Relaxed surfaces of CuV2O6 (P-1)

Miller indices refer to the conventional cell with roughly a = 3.5 Å, b = 4.9 Å, c = 6.5 Å, alpha = 110.0°, beta = 92.2°, gamma = 70.5°. A slab's termination, or an adsorbate's site, needn't be the most stable one. Unless it was free, the lattice is the bulk crystal's, which may come from another functional.

A (011) slab (3 Cu, 18 O and 6 V atoms, net moment 3 μB), relaxed in r2SCAN:
27
Lattice="3.5923 0 0 1.77 8.923 0 0 0 25.6201" pbc="T T F"
O 1.148 0.346 7.636
O 1.093 4.927 9.104
V 2.915 8.89 9.163
O 4.714 8.343 9.47
O 2.932 6.865 9.568
Cu 1.069 3.228 9.787
V 4.756 6.425 9.881
O 1.098 1.425 10.068
O 2.818 3.467 10.789
O 1.225 6.131 11.519
V 2.756 3.171 12.449
O 2.723 8.249 12.359
O 0.949 2.694 12.686
Cu 2.725 6.428 12.81
O 2.732 1.238 12.934
V 0.925 0.761 13.171
O 2.728 4.606 13.261
O 4.226 6.724 14.102
O 0.863 0.465 14.831
O 2.583 2.508 15.553
V 4.287 6.43 15.739
Cu 2.612 0.704 15.833
O 4.33 4.512 16.15
O 2.519 5.991 16.053
V 2.536 3.965 16.457
O 4.358 7.929 16.516
O 2.533 3.587 17.984
